Relaxed structures from a DFT study of a free-standing 2.97 nm thick (111) film of CoSi2 (Fm-3m); 29 atomic layers, both faces Si-terminated and cut 1.53 Å above the next Si layer

They can include metastable forms, forms that only their symmetry keeps from distorting, and reference structures, such as a clean host or a free molecule. Many lattices were held, and may come from another functional.

A film (9 Co and 20 Si atoms), relaxed in PBEsol:
29
Lattice="3.757 0 0 1.8785 3.2536 0 0 0 44.1" pbc="T T F"
Si 3.757 2.169 7.466
Si 0 0 8.909
Co 3.757 2.169 9.764
Si 1.878 1.085 10.585
Si 3.757 2.169 12.071
Co 1.878 1.085 12.878
Si 0 0 13.629
Si 1.878 1.085 15.172
Co 0 0 15.932
Si 3.757 2.169 16.686
Si 0 0 18.229
Co 3.757 2.169 18.989
Si 1.878 1.085 19.754
Si 3.757 2.169 21.288
Co 1.878 1.085 22.05
Si 0 0 22.812
Si 1.878 1.085 24.346
Co 0 0 25.111
Si 3.757 2.169 25.871
Si 0 0 27.414
Co 3.757 2.169 28.168
Si 1.878 1.085 28.928
Si 3.757 2.169 30.471
Co 1.878 1.085 31.222
Si 0 0 32.029
Si 1.878 1.085 33.515
Co 0 0 34.336
Si 3.757 2.169 35.191
Si 0 0 36.634

A film (9 Co and 20 Si atoms), relaxed in r2SCAN:
29
Lattice="3.757 0 0 1.8785 3.2536 0 0 0 44.1" pbc="T T F"
Si 3.757 2.169 7.477
Si 0 0 8.898
Co 3.757 2.169 9.76
Si 1.878 1.085 10.588
Si 3.757 2.169 12.067
Co 1.878 1.085 12.877
Si 0 0 13.621
Si 1.878 1.085 15.169
Co 0 0 15.928
Si 3.757 2.169 16.69
Si 0 0 18.229
Co 3.757 2.169 18.988
Si 1.878 1.085 19.753
Si 3.757 2.169 21.29
Co 1.878 1.085 22.05
Si 0 0 22.81
Si 1.878 1.085 24.347
Co 0 0 25.112
Si 3.757 2.169 25.871
Si 0 0 27.41
Co 3.757 2.169 28.172
Si 1.878 1.085 28.931
Si 3.757 2.169 30.479
Co 1.878 1.085 31.223
Si 0 0 32.033
Si 1.878 1.085 33.512
Co 0 0 34.34
Si 3.757 2.169 35.202
Si 0 0 36.623
